Relaxed structures: Ti3Cu on amorphous HfO2

The learned potential PET-MAD made the oxide and the electrode by melting and quenching. DFT then relaxed the atoms toward forces of 0.1 eV/Å.

A periodic stack of oxide and electrode (Cu19Hf42O84Ti56), relaxed in r2SCAN:
201
Lattice="10.5 0 0 0 10.5 0 0 0 25.5408" pbc="T T T"
O 8.874 3.013 0.169
Hf 3.908 5.69 0.247
Hf 5.442 0.079 0.376
O 1.273 2.139 0.911
Hf 6.895 7.005 0.944
O 6.983 9.158 0.89
O 0.215 7.762 1.058
O 0.698 4.62 1.501
O 9.085 0.676 1.625
O 5.497 5.715 1.612
O 3.423 4.211 1.672
O 3.057 6.817 1.821
O 1.897 9.939 1.821
O 4.617 9.408 1.873
Hf 10.458 9.573 2.02
O 6.04 1.083 2.143
O 8.665 6.468 2.1
Hf 0.171 6.268 2.4
Hf 1.928 3.209 2.557
O 6.55 7.606 2.893
Hf 3.1 8.648 2.922
Hf 6.655 9.593 2.974
Hf 4.222 5.426 3.242
O 8.778 8.897 3.267
Hf 9.036 1.719 3.35
O 1.063 7.803 3.489
O 2.89 1.701 3.551
O 0.155 2.947 3.586
Hf 4.897 1.739 3.668
O 5.24 3.75 3.801
O 10.41 0.214 3.889
O 2.459 4.667 4.059
Hf 8.197 7.007 4.056
O 8.005 3.229 4.241
O 9.822 5.637 4.167
O 7.704 0.501 4.296
O 4.151 7.232 4.254
O 5.151 10.301 4.284
O 2.357 9.597 4.702
O 6.727 5.883 4.857
O 7.041 8.619 5.25
Hf 1.537 0.932 5.291
Hf 9.701 3.941 5.275
Hf 9.001 9.745 5.324
O 9.578 7.822 5.547
O 5.699 1.963 5.583
Hf 6.447 3.923 5.582
Hf 1.161 8.151 5.589
O 10.049 1.907 5.791
Hf 5.452 7.182 5.896
O 2.642 2.467 6.076
O 4.633 5.069 6.12
Hf 6.054 0.027 6.176
Hf 2.566 4.528 6.256
O 2.185 6.622 6.283
O 0.318 9.998 6.389
O 4.764 8.965 6.514
O 8.237 4.4 6.578
O 0.555 4.478 6.631
O 8.002 0.058 6.993
Ti 9.68 1.18 7.625
Cu 8.458 7.478 7.763
Ti 3.168 1.873 7.882
Ti 4.924 4.837 8.141
Ti 1.387 9.979 8.138
Ti 2.19 6.935 8.225
Ti 4.095 9.03 8.284
Ti 7.673 4.87 8.389
Ti 0.217 4.495 8.506
Cu 6.055 7.08 8.598
Cu 5.263 0.627 8.886
Cu 6.564 2.646 8.874
Ti 7.536 10.294 9.094
Cu 10.416 7.789 9.189
Ti 2.622 4.274 9.36
Cu 9.194 2.636 9.568
Ti 1.12 1.804 9.722
Ti 9.877 10.298 10.064
Cu 3.313 0.403 10.218
Ti 4.048 6.636 10.246
Ti 7.954 7.606 10.175
Ti 2.267 8.672 10.42
Ti 4.637 3.185 10.524
Cu 1.238 6.194 10.511
Ti 9.168 5.32 10.811
Ti 5.588 8.834 10.853
Ti 6.366 5.45 10.96
Cu 0.593 3.79 11.197
Ti 7.403 2.957 11.297
Ti 5.584 0.894 11.6
Ti 10.165 8.036 11.988
Ti 7.878 9.824 11.993
Ti 2.693 2.043 12.066
Ti 1.06 10.302 12.146
Ti 2.755 4.893 12.313
Ti 9.739 1.802 12.356
Cu 2.288 7.347 12.534
Ti 3.721 9.646 12.747
Cu 0.329 5.797 12.772
Ti 7.87 6.874 12.824
Ti 5 6.999 13.005
Ti 5.545 4.08 13.175
Ti 8.618 4.183 13.511
Cu 0.66 3.631 13.676
Ti 7.427 1.523 13.97
Ti 6.006 9.641 14.119
Ti 4.647 1.538 14.155
Ti 9.613 10.109 14.178
Ti 1.477 1.2 14.27
Cu 2.995 3.428 14.265
Ti 1.541 8.771 14.436
Ti 9.865 6.401 14.901
Cu 7.979 8.302 14.984
Ti 2.181 6.083 15.159
Ti 7.044 5.855 15.318
Ti 9.474 2.184 15.56
Cu 6.836 3.296 15.65
Ti 4.63 7.155 15.833
Ti 4.573 4.378 15.898
Ti 3.633 9.852 15.923
Ti 1.317 3.649 16.126
Cu 10.119 8.5 16.306
Cu 3.216 1.954 16.451
Cu 8.797 4.537 16.492
Ti 0.867 0.482 16.608
Ti 5.878 0.928 16.583
Cu 6.27 8.879 16.679
Ti 8.497 10.265 16.882
Ti 1.83 8.207 17.245
Ti 8.29 7.205 17.44
Ti 0.254 5.693 17.503
Ti 3.084 5.601 17.759
Ti 5.99 5.766 17.867
Ti 4.38 8.277 18.303
Ti 2.636 0.156 18.459
O 5.933 1.632 18.503
Hf 4.467 2.978 18.595
O 8.443 10.343 18.803
Hf 1.319 3.195 19.218
O 0.363 5.009 19.31
O 7.602 6.73 19.287
O 3.07 4.445 19.445
O 4.972 6.598 19.425
Hf 10.292 0.042 19.587
Hf 6.636 0.202 19.674
O 3.095 1.788 19.728
O 5.514 9.043 19.699
O 10.299 2.04 19.922
O 5.616 4.05 20.157
Hf 9.36 5.99 20.221
O 1.775 10.17 20.259
O 10.128 8.454 20.396
Hf 6.463 7.637 20.777
O 8.746 4.138 20.86
Hf 4.135 5.437 20.914
O 7.509 1.544 20.988
Hf 1.614 8.165 20.96
O 5.196 0.599 21.29
Hf 6.986 3.41 21.442
O 2.445 6.375 21.41
O 7.316 9.439 21.448
Hf 3.268 0.496 21.459
O 1.206 3.419 21.517
O 9.959 0.308 21.691
O 0.017 6.162 21.914
O 8.165 7.033 21.854
O 3.309 9.017 21.911
Hf 9.98 2.37 21.973
O 5.127 6.956 22.112
O 3.622 4.236 22.432
Hf 9.242 8.936 22.353
Hf 1.552 5.008 22.764
O 0.802 8.655 22.758
Hf 6.721 0.612 22.859
O 5.73 2.52 23.006
O 7.248 4.694 22.976
O 2.756 1.277 23.195
O 8.227 2.247 23.221
O 10.076 4.05 23.343
Hf 8.967 5.892 23.475
Hf 4.141 8.172 23.641
O 8.321 10.164 23.72
O 5.357 9.848 23.921
Hf 3.926 2.876 23.953
O 0.252 1.717 24.142
O 9.342 7.788 24.077
O 2.76 6.678 24.218
O 2.259 3.941 24.535
O 0.385 5.836 24.581
Hf 7.107 3.578 24.652
Hf 0.883 7.874 24.679
O 2.622 9.202 24.722
O 5.131 4.094 25.047
Hf 9.021 0.972 25.087
O 6.843 1.352 25.069
O 5.23 7.185 25.094
Hf 1.889 0.593 25.151
O 7.802 5.544 25.214
Hf 0.299 3.655 25.278
O 0.087 10.006 25.447
O 3.845 1.333 25.501

A periodic stack of oxide and electrode (Cu19Hf42O84Ti56), relaxed in r2SCAN:
201
Lattice="10.5 0 0 0 10.5 0 0 0 25.3137" pbc="T T T"
O 5.922 9.274 0.047
O 0.539 1.131 0.131
Hf 7.215 0.283 0.176
O 9.533 7.311 0.169
O 4.432 1.188 0.294
O 6.959 2.299 0.509
O 1.163 5.621 0.721
O 8.802 9.648 0.701
Hf 2.412 7.339 0.751
O 4.537 3.428 1.446
O 3.377 9.107 1.436
O 9.512 3.722 1.607
O 4.201 6.628 1.554
O 7.152 7.473 1.627
O 2.368 0.922 1.948
Hf 5.371 8.515 1.867
Hf 0.18 1.59 2.012
O 6.634 5.046 2.03
Hf 9.621 8.387 2.042
O 1.122 7.821 2.22
O 6.236 10.398 2.205
Hf 7.65 3.291 2.345
Hf 4.435 1.542 2.408
Hf 0.263 5.074 2.468
O 8.712 1.437 2.648
Hf 4.37 4.96 2.724
O 9.271 6.452 2.723
O 0.256 10.179 2.738
O 1.073 3.171 2.869
Hf 2.137 9.484 3.187
O 6.292 2.087 3.426
O 2.473 5.327 3.388
Hf 7.314 6.397 3.539
O 8.451 8.986 3.654
O 3.926 0.035 3.821
O 5.921 7.998 3.769
Hf 7.468 0.364 3.911
O 3.631 2.795 3.9
O 8.147 4.406 4.025
O 3.228 7.979 4.051
O 5.416 5.434 4.336
Hf 1.768 3.516 4.737
O 0.407 5.314 4.652
O 0.843 8.387 4.806
Hf 2.078 6.674 5.167
O 9.024 0.354 5.348
O 10.267 2.964 5.278
O 8.508 6.88 5.378
Hf 4.735 8.662 5.372
O 6.077 10.397 5.44
Hf 9.513 8.808 5.517
Hf 3.92 1.297 5.589
O 1.889 1.666 5.657
Hf 9.161 4.673 5.735
O 2.737 4.784 6.049
O 3.95 7.033 6.344
O 3.368 9.929 6.277
O 4.776 2.977 6.397
O 7.077 5.026 6.424
Hf 4.937 5.057 6.381
Hf 10.418 1.379 6.556
O 1.169 6.676 7.021
Ti 7.597 7.032 7.174
O 0.076 9.755 7.215
Ti 6.554 10.002 7.321
Ti 1.893 5.132 8.069
Ti 3.811 10.226 8.132
Ti 5.001 2.212 8.187
Cu 9.624 3.248 8.188
Ti 7.376 4.302 8.176
Ti 4.892 7.631 8.315
Ti 1.185 8.108 8.344
Cu 7.675 1.719 8.383
Ti 9.081 9.282 8.447
Cu 2.223 2.275 8.488
Cu 4.528 5.023 9.028
Ti 9.482 5.983 9.091
Cu 6.609 6.023 9.642
Ti 0.844 0.277 9.694
Cu 7.3 8.323 9.661
Ti 5.965 0.173 9.976
Ti 0.48 3.184 10.172
Ti 2.404 6.521 10.28
Ti 8.725 0.807 10.376
Ti 3.429 1.296 10.504
Ti 2.956 8.936 10.475
Ti 5.794 3.176 10.592
Ti 8.42 3.866 10.711
Ti 2.956 4.001 10.705
Ti 10.228 8.418 10.781
Cu 5.341 8.014 11.073
Ti 0.02 5.491 11.579
Ti 7.975 6.521 11.645
Ti 4.986 5.665 11.789
Ti 7.508 9.407 12.143
Cu 1.595 1.872 12.163
Ti 4.755 10.252 12.303
Cu 1.905 9.95 12.413
Ti 10.052 0.378 12.583
Cu 9.748 2.965 12.625
Ti 7.109 1.42 12.744
Cu 2.624 5.665 12.703
Ti 4.35 2.821 12.762
Ti 6.9 4.157 13.012
Ti 0.999 7.615 13.019
Ti 6.221 7.406 13.626
Cu 9.079 7.942 13.58
Ti 3.566 8.024 13.588
Ti 1.547 3.745 13.743
Ti 9.321 5.436 14.225
Ti 2.697 0.873 14.43
Cu 8.359 2.805 14.585
Ti 5.672 9.959 14.595
Cu 8.502 10.113 14.573
Ti 4.192 5.015 14.657
Ti 0.016 1.591 15.06
Ti 5.384 2.409 15.074
Ti 0.441 9.481 15.115
Ti 1.774 6.261 15.298
Ti 6.652 5.386 15.443
Cu 0.089 4.022 15.836
Cu 2.766 9 15.841
Cu 10.109 7.412 15.982
Ti 4.895 7.568 15.985
Ti 7.581 8.068 16.037
Ti 7.354 0.97 16.208
Ti 2.823 2.944 16.339
Ti 4.271 0.267 16.681
Ti 8.157 3.487 16.883
Cu 8.839 5.716 16.897
Cu 3.474 5.507 17.055
Ti 1.487 0.639 17.169
Ti 5.422 3.801 17.56
Ti 9.434 9.857 17.633
Ti 1.393 7.841 17.749
Ti 0.848 5.271 17.846
O 7.645 0.239 18.036
Ti 6.379 6.436 18.12
O 1.836 2.288 18.459
O 4.84 0.104 18.58
O 9.098 2.88 18.64
Ti 9.116 7.519 18.623
O 0.304 0.299 18.855
O 5.06 7.819 19.034
Hf 3.683 1.715 19.051
Hf 7.389 1.924 19.191
O 5.476 2.661 19.237
Hf 6.343 9.406 19.244
O 2.161 6.449 19.327
O 5.085 5.209 19.377
Hf 8.692 4.804 19.546
Hf 0.233 2.276 19.694
O 0.319 4.416 19.709
O 7.524 6.502 19.699
Hf 3.94 6.673 20.2
Hf 10.269 9.609 20.542
O 6.594 0.57 20.567
O 9.207 1.081 20.6
O 9.611 7.699 20.607
O 7.411 3.516 20.722
Hf 0.563 6.331 20.758
Hf 5.302 3.801 20.928
O 3.594 2.594 20.988
O 1.529 8.425 20.952
O 6.218 8.624 21.368
O 0.896 2.279 21.589
O 3.758 5.021 21.62
O 8.989 5.468 21.633
Hf 7.827 7.42 21.552
O 8.725 9.427 22.029
O 6.249 5.655 22.056
O 3.955 7.584 22.118
Hf 7.821 0.805 22.165
O 1.297 5.191 22.293
Hf 2.37 3.426 22.501
O 8.781 2.548 22.844
O 5.957 2.944 22.787
Hf 7.71 4.244 22.799
O 0.61 10.105 22.841
Hf 2.072 8.434 22.912
O 0.216 7.374 23.065
Hf 5.415 8.955 23.327
Hf 4.508 5.815 23.399
O 6.374 0.272 23.518
Hf 0.106 1.662 23.498
O 7.834 7.811 23.643
O 2.349 1.669 23.699
O 3.573 9.65 23.706
O 8.874 0.441 24.027
O 0.644 3.569 23.986
O 3.677 4.055 24.05
O 2.68 6.74 24.148
Hf 9.646 8.944 24.068
Hf 0.278 5.535 24.153
O 8.783 5.156 24.298
O 5.54 7.19 24.374
O 6.251 4.794 24.537
Hf 5.23 2.955 24.795
O 1.385 8.938 24.982
Hf 2.555 0.339 25.179
Hf 7.428 6.495 25.175

A periodic stack of oxide and electrode (Cu19Hf42O84Ti56), relaxed in r2SCAN:
201
Lattice="10.5 0 0 0 10.5 0 0 0 24.9363" pbc="T T T"
Hf 4.588 3.314 0.135
O 5.8 0.361 0.296
Hf 1.094 4.608 0.289
O 1.141 0.918 0.505
Hf 6.578 9.045 0.671
O 10.425 6.527 0.871
O 9.951 3.932 0.997
O 6.394 2.834 1.138
O 2.442 6.177 1.14
O 7.611 5.324 1.16
O 4.876 5.34 1.269
O 8.62 1.729 1.442
Hf 1.237 7.961 1.446
O 2.883 9.336 1.357
O 4.05 1.533 1.455
O 2.602 3.615 1.552
O 7.861 7.725 1.607
O 10.204 9.227 1.927
Hf 10.311 0.796 1.965
O 5.216 8.197 2.07
Hf 8.299 3.697 2.165
Hf 6.038 1.19 2.362
O 7.188 10.054 2.418
Hf 6.295 6.373 2.481
Hf 3.364 5.18 2.788
Hf 2.83 2.01 3.048
O 0.71 2.248 3.127
Hf 3.669 9.114 3.23
O 2.151 7.711 3.318
Hf 8.541 8.802 3.434
O 2.123 0.06 3.464
O 4.307 3.38 3.594
O 6.938 4.752 3.57
O 4.732 0.401 3.709
O 7.18 2.214 3.668
O 9.453 4.331 3.717
O 4.685 6.174 3.931
O 9.672 0.16 3.963
O 1.756 5.136 4.039
O 9.813 7.312 4.048
O 7.249 7.301 4.084
Hf 0.551 3.692 4.84
Hf 8.365 5.754 4.985
Hf 0.901 0.418 5.144
O 2.217 2.125 5.067
Hf 6.035 3.541 5.066
Hf 1.048 6.99 5.089
O 4.342 8.64 5.103
O 7.555 9.806 5.131
Hf 8.308 1.342 5.315
O 1.352 9.014 5.684
O 10.182 1.988 5.835
O 8.042 3.584 5.751
O 10.271 5.469 5.91
Hf 5.527 10.169 5.883
O 6.305 1.605 6.014
Hf 4.846 6.835 5.991
O 6.418 5.482 6.093
O 2.832 6.829 6.273
O 4.5 3.688 6.418
O 3.725 0.53 6.614
O 1.62 3.94 6.613
Hf 2.978 2.499 7
Ti 3.073 9.037 6.989
Ti 8.203 9.142 6.951
Ti 9.746 6.655 7.598
Ti 0.491 8.922 7.559
Ti 8.236 3.789 7.663
Ti 9.7 0.972 7.779
Ti 7.169 6.516 7.837
Ti 6.849 1.327 8.028
Ti 5.479 4.068 8.091
Ti 2.173 6.624 8.139
Ti 0.647 4.4 8.158
Cu 1.622 0.433 8.541
Ti 5.933 8.995 8.51
Ti 4.252 0.498 8.644
Cu 4.755 6.682 8.83
Cu 2.196 2.617 9.62
Ti 10.046 2.563 9.736
Ti 8.362 8.162 9.665
Ti 3.251 8.666 9.71
Ti 3.53 4.747 9.828
Ti 9.152 5.389 9.902
Cu 7.517 2.97 9.997
Ti 0.544 7.515 10.21
Cu 0.081 10.186 10.302
Ti 8.165 0.46 10.398
Ti 6.462 5.159 10.429
Ti 5.036 2.584 10.456
Ti 5.437 0.008 10.949
Ti 1.038 4.728 10.899
Ti 2.552 0.517 10.978
Ti 5.727 7.562 11.301
Cu 0.725 1.997 11.738
Ti 2.915 6.684 11.774
Cu 8.157 6.707 11.972
Cu 9.488 8.755 12.03
Ti 9.005 3.694 12.126
Cu 4.729 4.894 12.15
Cu 1.442 8.909 12.181
Cu 6.879 1.959 12.336
Ti 2.856 3.189 12.254
Ti 3.925 9.182 12.646
Ti 7.186 9.523 12.617
Ti 0.115 6.308 12.808
Cu 4.324 1.228 13.011
Ti 9.532 0.755 13.052
Cu 7.051 4.962 13.186
Ti 1.843 0.484 13.855
Ti 0.363 3.16 13.99
Ti 5.015 6.462 14.086
Ti 5.155 3.508 14.214
Ti 2.411 5.25 14.158
Ti 7.942 7.547 14.505
Ti 2.671 7.994 14.53
Ti 0.003 8.741 14.48
Ti 8.143 2.719 14.631
Ti 6.187 0.944 14.704
Ti 9.199 5.245 14.848
Cu 2.953 2.583 14.869
Ti 5.566 8.797 14.868
Cu 8.215 10.014 15.017
Ti 10.378 1.008 15.689
Cu 6.806 4.799 15.686
Ti 3.931 0.088 15.867
Cu 1.236 4.057 16.129
Ti 3.95 4.996 16.439
Ti 0.965 6.739 16.407
Ti 1.511 9.442 16.568
Cu 8.028 1.18 16.747
Cu 9.294 3.393 16.801
Ti 5.802 2.733 16.901
Ti 6.286 6.84 16.872
Ti 3.803 7.93 17.026
Ti 9.268 8.898 17.136
Ti 6.364 9.705 17.238
Ti 2.525 2.247 17.275
O 4.079 3.176 17.839
O 0.568 9.992 18.217
O 0.859 6.271 18.303
O 9.441 4.155 18.732
O 6.786 6.264 18.676
O 1.313 2.338 18.845
O 6.452 2.662 18.907
Hf 0.928 4.381 18.949
O 9.317 8.185 19.008
O 3.157 7.88 19.115
Hf 0.954 8.115 19.177
Hf 7.572 4.43 19.262
O 6.397 10.078 19.328
Hf 4.474 6.256 19.353
Hf 7.379 8.046 19.501
Hf 4.352 9.585 19.57
O 3.495 0.948 19.757
O 2.975 4.923 19.83
Hf 0.659 0.747 19.933
Hf 4.49 3.069 19.875
O 9.235 0.814 20.259
O 5.586 4.732 20.464
O 5.402 7.687 20.455
Hf 7.299 1.353 20.603
O 1.608 9.504 20.653
O 8.098 5.867 20.824
O 0.569 4.531 21.01
O 0.529 7.253 21.047
O 7.741 3.297 21.065
O 5.397 1.786 21.179
O 7.499 8.688 21.497
O 1.434 1.516 21.629
O 3.388 3.157 21.589
O 4.562 9.761 21.678
Hf 3.498 1.094 21.91
Hf 9.827 5.895 21.938
Hf 2.299 4.73 22.162
Hf 6.736 4.713 22.316
O 2.952 6.831 22.417
Hf 5.715 8.198 22.386
O 7.419 0.654 22.549
Hf 1.288 8.478 22.547
O 10.475 10.066 22.807
O 5.531 6.261 22.979
Hf 8.616 9.453 23.007
O 9.76 7.663 23.23
O 2.508 10.276 23.26
O 8.389 5.303 23.372
O 0.785 5.552 23.402
Hf 0.66 1.463 23.53
O 9.326 2.131 23.69
O 1.483 3.255 23.714
O 6.223 3.32 23.652
O 3.967 1.786 23.848
O 3.497 4.738 23.99
O 7.287 8.003 23.979
Hf 3.627 6.736 24.346
O 4.745 8.617 24.294
Hf 7.584 1.682 24.384
O 1.906 7.972 24.428
O 8.246 10.202 24.812
Hf 8.676 6.59 24.927
Hf 3.681 10.494 24.881

A periodic stack of oxide and electrode (Cu19Hf42O84Ti56), relaxed in r2SCAN:
201
Lattice="10.5 0 0 0 10.5 0 0 0 24.9163" pbc="T T T"
O 9.354 8.582 0.094
O 4.744 0.394 0.164
Hf 3.371 2.064 0.24
Hf 3.513 7.344 0.412
O 1.435 1.481 0.54
Hf 7.661 7.351 0.657
O 9.036 3.19 0.832
O 9.464 6.261 1.138
O 7.357 10.313 1.13
O 5.891 2.906 1.348
O 1.74 6.532 1.277
O 5.789 7.909 1.517
O 7.04 5.51 1.586
O 4.21 5.806 1.586
O 0.865 9.707 1.643
Hf 7.683 1.883 1.705
O 3.345 3.474 1.678
O 3.432 8.929 1.683
Hf 5.307 9.991 1.897
Hf 9.418 9.624 2.035
O 3.617 1.027 2.35
Hf 9.249 4.647 2.295
O 0.644 3.849 2.392
Hf 2.414 5.141 2.54
O 8.215 8.059 2.568
O 9.07 0.902 2.869
Hf 5.633 6.151 2.975
Hf 2.291 10.122 3
O 6.177 1.095 3.104
O 7.943 3.289 3.099
Hf 4.705 2.682 3.182
O 5.799 4.366 3.906
O 4.692 9.715 3.926
O 1.153 1.036 4.033
O 3.713 6.339 3.983
O 3.038 3.704 4.134
O 9.982 9.194 4.053
O 1.108 5.43 4.202
O 8.675 5.6 4.217
Hf 1.064 2.998 4.258
O 6.193 7.381 4.483
Hf 8.201 7.921 4.572
O 2.304 8.805 4.568
Hf 9.295 0.759 4.894
O 9.673 2.924 4.907
O 7.686 9.827 4.951
Hf 7.531 3.807 5.072
Hf 4.219 8.091 5.118
O 4.78 2.007 5.16
Hf 5.918 0.313 5.364
O 7.578 1.756 5.622
Hf 2.805 5.306 5.657
Hf 10.189 5.468 5.895
Hf 0.798 8.665 5.929
O 1.268 3.901 6.131
O 9.467 7.549 6.134
O 10.42 10.476 6.347
O 1.353 6.683 6.371
O 5.19 9.219 6.464
O 8.341 4.759 6.73
O 3.985 6.788 6.691
Ti 4.684 2.78 6.98
Ti 7.274 1.908 7.639
Ti 1.764 3.681 8.046
Ti 6.646 4.571 7.997
Ti 0.416 0.447 8.142
Cu 3.121 0.864 8.135
Ti 3.99 5.412 8.2
Ti 4.447 8.4 8.179
Cu 6.986 9.337 8.161
Ti 9.234 7.735 8.303
Cu 2.069 9.041 8.342
Ti 1.267 6.479 8.399
Ti 9.316 4.971 8.618
Cu 5.473 0.609 8.879
Cu 9.64 2.305 8.92
Cu 6.725 7.029 8.898
Ti 8.29 0.211 9.745
Ti 4.527 3.01 9.72
Ti 7.341 2.916 9.996
Ti 1.996 1.938 10.098
Ti 0.277 9.1 10.181
Ti 2.565 4.752 10.512
Ti 5.06 5.946 10.501
Cu 5.506 8.899 10.5
Ti 0.047 3.697 10.645
Ti 3.183 10.175 10.562
Ti 10.401 6.547 10.828
Ti 8.124 8.228 10.762
Ti 7.846 5.45 10.933
Ti 2.652 7.485 10.865
Ti 10.486 0.926 11.394
Ti 5.825 0.914 11.468
Ti 5.7 3.718 12.163
Ti 8.436 2.514 12.272
Ti 3.285 2.631 12.43
Ti 6.217 7.192 12.602
Ti 0.496 8.599 12.749
Cu 9.502 4.811 12.768
Ti 8.366 10.168 12.798
Cu 1.263 5.792 12.865
Ti 3.998 8.614 13.019
Ti 3.779 5.687 13.139
Ti 2.151 0.098 13.153
Ti 0.76 3.027 13.211
Ti 8.705 7.303 13.289
Ti 4.686 0.85 13.991
Cu 6.804 1.913 13.994
Ti 7.287 4.872 14.107
Cu 10.329 0.858 14.183
Cu 9.117 3.171 14.66
Ti 1.793 7.574 14.849
Ti 6.579 9.425 14.803
Ti 4.688 3.666 14.863
Cu 2.017 4.368 14.926
Ti 5.106 7.117 15.038
Ti 10.083 5.724 15.078
Ti 2.598 1.774 15.286
Ti 9.426 8.947 15.372
Ti 3.741 9.524 15.672
Cu 1.223 10.061 15.802
Ti 8.313 1.001 15.865
Ti 7.688 6.867 15.903
Cu 6.874 3.073 16.039
Ti 3.235 5.978 16.394
Ti 0.353 2.735 16.503
Cu 5.837 5.173 16.635
Ti 5.323 1.205 16.774
Ti 8.674 4.507 17.071
Cu 2.96 3.374 17.18
Cu 0.905 5.236 17.258
O 9.382 1.704 17.438
Ti 7.553 9.377 17.408
Cu 2.484 0.879 17.562
Ti 9.786 7.218 17.614
Ti 2.301 8.135 17.716
Ti 5.313 7.571 17.773
Hf 10.378 10.342 18.098
Hf 7.674 1.929 18.699
O 7.722 3.973 18.697
O 5.528 1.338 18.829
O 0.602 8.456 18.79
O 6.337 8.94 18.959
O 3.768 8.205 19.108
O 8.419 10.422 19.129
O 2.923 4.259 19.211
O 5.708 6.195 19.294
O 8.822 7.621 19.444
O 3.007 0.457 19.48
Hf 3.691 6.082 19.614
Hf 7.638 5.749 19.669
Hf 3.777 2.446 19.761
O 9.828 2.736 19.829
Hf 4.7 9.92 19.804
Hf 0.847 4.017 19.982
O 0.264 0.319 20.147
Hf 7.67 9.005 20.533
O 1.941 6.863 20.582
O 1.996 2.33 20.723
O 9.752 5.399 20.668
Hf 0.068 7.415 20.691
O 7.467 1.805 20.823
O 4.573 3.769 21.228
Hf 1.894 0.36 21.303
Hf 9.463 1.442 21.274
O 4.722 1.193 21.405
O 7.248 4.52 21.354
O 7.459 7.11 21.413
O 3.465 9.474 21.484
O 4.233 6.593 21.621
O 5.894 9.181 21.556
O 1.74 4.625 21.653
O 0.98 8.936 21.796
O 8.676 10.017 22.007
Hf 6.208 2.773 22.082
Hf 2.621 7.821 22.33
O 9.553 3.065 22.556
Hf 8.846 5.049 22.591
O 10.022 6.908 22.708
Hf 5.924 7.16 22.733
O 0.438 1.023 22.785
Hf 3.26 4.541 22.828
Hf 4.774 10.36 23.042
O 6.599 0.91 23.299
O 2.795 0.464 23.442
O 4.294 8.35 23.648
O 7.271 3.543 23.658
O 2.388 6.238 23.719
O 4.669 3.149 23.825
O 7.439 6.065 23.931
Hf 8.016 10.167 23.922
O 2.119 3.344 24.021
O 4.893 5.8 23.983
O 6.849 8.546 24.008
O 10.346 4.826 24.133
Hf 0.106 2.825 24.3
O 1.719 8.434 24.293
Hf 0.983 10.337 24.432
Hf 0.346 6.758 24.588
O 9.526 0.683 24.88
Hf 6.089 4.43 24.889
